Relaxed point defects in ScHf5 (P-62m)

Each is one defect in a periodic cell, named by the atoms that it adds and removes. Nearby atoms may have rearranged, and its site needn't be the most stable one. Unless it was free, the lattice is the bulk crystal's, which may come from another functional.

One interstitial He atom (HeHf60Sc12), relaxed in r2SCAN with the lattice free:
73
Lattice="-5.572 -9.6535 0 11.1462 -0.0012 0 0 0 15.1396" pbc="T T T"
Hf -0.948 -8.024 2.509
Hf 4.622 -8.008 2.525
Hf -3.731 -6.472 2.51
Hf 1.841 -6.462 2.511
Hf -0.903 -4.848 2.523
Hf 4.674 -4.827 2.511
Hf 1.853 -3.212 2.548
Hf 7.421 -3.192 2.509
Hf 4.648 -1.643 2.523
Hf 7.469 -0.006 2.51
Hf -3.665 -9.634 2.552
Hf 10.174 -1.645 2.552
Hf 2.787 -8.052 5.034
Hf -2.779 -8.038 5.04
Hf 0.004 -6.442 5.035
Hf 5.578 -6.441 5.034
Sc -2.787 -4.827 5.034
Sc 2.794 -4.841 5.042
Hf -0.001 -3.229 5.036
Hf 5.575 -3.225 5.035
Hf 2.794 -1.615 5.036
Hf 8.349 -1.613 5.04
Sc -0.001 -0.001 5.037
Sc 5.572 -0.001 5.034
Hf -0.944 -8.021 7.552
Hf 4.63 -8.021 7.552
Hf -3.731 -6.467 7.552
Hf 1.842 -6.471 7.552
Hf -0.895 -4.833 7.552
Hf 4.681 -4.832 7.552
Hf 1.843 -3.194 7.552
Hf 7.416 -3.194 7.552
Hf -0.945 -1.639 7.552
Hf 4.631 -1.643 7.552
Hf 1.89 -0.002 7.552
Hf 7.464 -0.004 7.552
Hf 2.787 -8.052 10.07
Hf -2.779 -8.038 10.064
Hf 0.004 -6.442 10.069
Hf 5.578 -6.441 10.07
Sc -2.787 -4.827 10.07
Sc 2.794 -4.841 10.062
Hf -0.001 -3.229 10.068
Hf 5.575 -3.225 10.069
Hf 2.794 -1.615 10.068
Hf 8.349 -1.613 10.064
Sc -0.001 -0.001 10.067
Sc 5.572 -0.001 10.07
Hf -3.665 -9.634 12.552
Hf -0.948 -8.024 12.595
Hf 4.622 -8.008 12.579
Hf -3.731 -6.472 12.594
Hf 1.841 -6.462 12.593
Hf -0.903 -4.848 12.582
Hf 4.674 -4.827 12.593
Hf 1.853 -3.212 12.556
Hf 7.421 -3.192 12.595
Hf 4.648 -1.643 12.582
Hf 10.174 -1.645 12.552
Hf 7.469 -0.006 12.594
Sc 5.503 -9.534 15.122
Hf -2.795 -8.06 15.122
Hf 2.783 -8.029 15.122
Hf -0.015 -6.442 15.122
Hf 5.56 -6.426 15.122
Sc -2.789 -4.842 15.122
Sc 2.781 -4.819 15.122
Hf -0.059 -3.324 15.122
Hf 5.584 -3.209 15.122
Hf 2.906 -1.612 15.122
Hf 8.376 -1.61 15.122
He 0.882 -1.53 15.122
Sc 5.586 -0.007 15.122
